Relaxed structures: P63/mmc Mg(10-10) on Pmn21 WTe2(001)

4 cells of Mg(10-10) on 3 of WTe2(001), with [1-210] along [010]; the film is strained by +0.2% and −0.1% in the plane and +0.0% along its normal. The learned potential PET-MAD placed the film on the substrate, for up to three pairs of terminations. DFT then relaxed up to 6 Å on each side of the interface, with the rest of the substrate held and the rest of the film rigid, and the same atoms of each slab alone.

The interface (Mg40Te24W12), relaxed in r2SCAN+rVV10:
76
Lattice="0 6.2794 0 -10.4899 0 0 0 0 38.4" pbc="T T F"
Te -8.733 1.877 6.54
Te -5.237 1.877 6.54
Te -1.74 1.877 6.54
Te -10.486 4.989 7.147
Te -6.99 4.989 7.147
Te -3.493 4.989 7.147
W -10.483 2.506 8.515
W -6.987 2.506 8.515
W -3.49 2.506 8.515
W -8.743 0.273 8.726
W -5.247 0.273 8.726
W -1.75 0.273 8.726
Te -8.746 4.063 10.082
Te -5.249 4.063 10.082
Te -1.752 4.063 10.082
Te -6.993 0.895 10.703
Te -3.497 0.895 10.703
Te 0 0.895 10.703
Te -10.445 3.842 13.813
Te -3.546 3.848 13.791
Te -6.992 3.865 13.806
Te -1.749 0.662 14.448
Te -8.692 0.767 14.382
Te -5.292 0.763 14.372
W -1.772 3.236 15.715
W -8.674 3.232 15.816
W -5.292 3.23 15.807
W -10.299 5.489 15.948
W -3.68 5.487 15.942
W -6.986 5.46 16.003
Te -3.491 1.682 17.301
Te -0.005 1.691 17.298
Te -6.985 1.646 17.37
Te -1.746 4.911 17.761
Te -8.714 4.839 18.008
Te -5.26 4.837 18.004
Mg -1.725 1.825 19.98
Mg -6.977 1.8 20.317
Mg -6.978 4.938 20.539
Mg -1.732 4.947 20.608
Mg -9.621 0.258 21.384
Mg -4.333 0.258 21.383
Mg -9.618 3.346 21.384
Mg -4.334 3.345 21.385
Mg -6.977 0.219 23.206
Mg -1.732 0.242 23.227
Mg -6.977 3.331 23.197
Mg -1.732 3.316 23.207
Mg -9.599 1.782 24.206
Mg -4.354 1.782 24.206
Mg -9.597 4.919 24.184
Mg -4.357 4.919 24.185
Mg -6.977 1.781 26.061
Mg -1.732 1.781 26.061
Mg -6.977 4.921 26.061
Mg -1.732 4.921 26.061
Mg -9.6 0.211 26.968
Mg -4.355 0.211 26.968
Mg -9.6 3.351 26.968
Mg -4.355 3.351 26.968
Mg -6.974 0.211 28.822
Mg -1.729 0.211 28.822
Mg -6.974 3.351 28.822
Mg -1.729 3.351 28.822
Mg -9.597 1.781 29.673
Mg -4.352 1.781 29.673
Mg -9.597 4.92 29.673
Mg -4.352 4.92 29.673
Mg -6.972 1.778 31.602
Mg -1.727 1.778 31.602
Mg -6.972 4.917 31.602
Mg -1.727 4.917 31.602
Mg -9.594 0.209 32.361
Mg -4.349 0.209 32.361
Mg -9.594 3.348 32.361
Mg -4.349 3.348 32.361

The strained slab of P63/mmc Mg(10-10) alone (Mg40), relaxed in r2SCAN+rVV10:
40
Lattice="0 6.2794 0 -10.4899 0 0 0 0 25.6" pbc="T T F"
Mg -6.983 1.917 6.959
Mg -1.738 1.917 6.958
Mg -6.983 5.057 6.96
Mg -1.739 5.057 6.956
Mg -9.605 0.345 7.707
Mg -4.36 0.347 7.709
Mg -9.607 3.486 7.705
Mg -4.361 3.486 7.708
Mg -6.986 0.35 9.646
Mg -1.736 0.35 9.646
Mg -6.985 3.488 9.646
Mg -1.742 3.49 9.645
Mg -9.61 1.919 10.484
Mg -4.363 1.919 10.488
Mg -9.608 5.056 10.488
Mg -4.363 5.06 10.487
Mg -6.991 1.917 12.344
Mg -1.746 1.917 12.344
Mg -6.991 5.056 12.344
Mg -1.746 5.056 12.344
Mg -9.614 0.347 13.251
Mg -4.369 0.347 13.251
Mg -9.614 3.487 13.251
Mg -4.369 3.487 13.251
Mg -6.987 0.347 15.104
Mg -1.742 0.347 15.104
Mg -6.987 3.487 15.104
Mg -1.742 3.487 15.104
Mg -9.61 1.917 15.955
Mg -4.365 1.917 15.955
Mg -9.61 5.056 15.955
Mg -4.365 5.056 15.955
Mg -6.986 1.913 17.884
Mg -1.741 1.913 17.884
Mg -6.986 5.053 17.884
Mg -1.741 5.053 17.884
Mg -9.607 0.345 18.644
Mg -4.363 0.345 18.644
Mg -9.607 3.484 18.644
Mg -4.363 3.484 18.644
